Crystal record: Li2VSe2 (I222)

Li2VSe2 was derived from Li2VSe2 (P-4m2; itself a randomly generated crystal) by rearranging the Li and V atoms into a pattern of space group I222.

Method
Structure relaxed by PBEsol in the program VASP. Also run on that structure: r2SCAN (VASP). Relaxed separately: the machine-learned potential PET-OMat-S.

Computing times, on virtual CPUs of a shared server
Method | k-points | One run
PBEsol (VASP) | 6×6×6 | 2.5 min on 8 CPUs
r2SCAN (VASP) | 6×6×6 | 7.4 min on 8 CPUs
PET-OMat-S | n/a | under 1 s on 1 CPU
One run is the wall time to compute the 10-atom cell from scratch, at fixed geometry with those k-points, plus any analysis of its bands, orbitals and charges, which differs between methods.

The density of states is a broadened average over interpolated bands, and can be 20% or more from the value at the Fermi level itself. The spins were started parallel, and another order may lie lower.

Structure
The crystal is orthorhombic (I222). Its primitive cell in POSCAR format:
Li2VSe2
1.0
-4.2317 4.2317 0
-3.8997 -3.8997 0
4.0657 -0.166 6.1418
Li V Se
4 2 4
Direct
0.25 0.25 0.5
0.0002 0.0002 0.0004
0.4998 0.4998 0.9996
0.25 0.75 0.5
0.75 0.75 0.5
0.75 0.25 0.5
0.1098 0.121 0.7383
0.6285 0.6172 0.7383
0.3902 0.8828 0.2617
0.8715 0.379 0.2617

Properties
Formation energy (eV/atom): PBEsol gives −0.800, PET-OMat-S gives −0.853
Spin moment per atom (μB): PBEsol gives 0.48, r2SCAN gives 0.60
Volume per atom (Å³): PBEsol gives 20.27, PET-OMat-S gives 20.73
Bulk modulus (GPa): PET-OMat-S gives 28
Density of states within 0.4 eV of E_F (states/eV per atom): PBEsol gives 0.43, r2SCAN gives 0.21

It has no band gap in PBEsol, and the states at the Fermi level are mainly V d.

Stability
At 0 K, PET-OMat-S finds no imaginary vibration in a supercell of 80 atoms.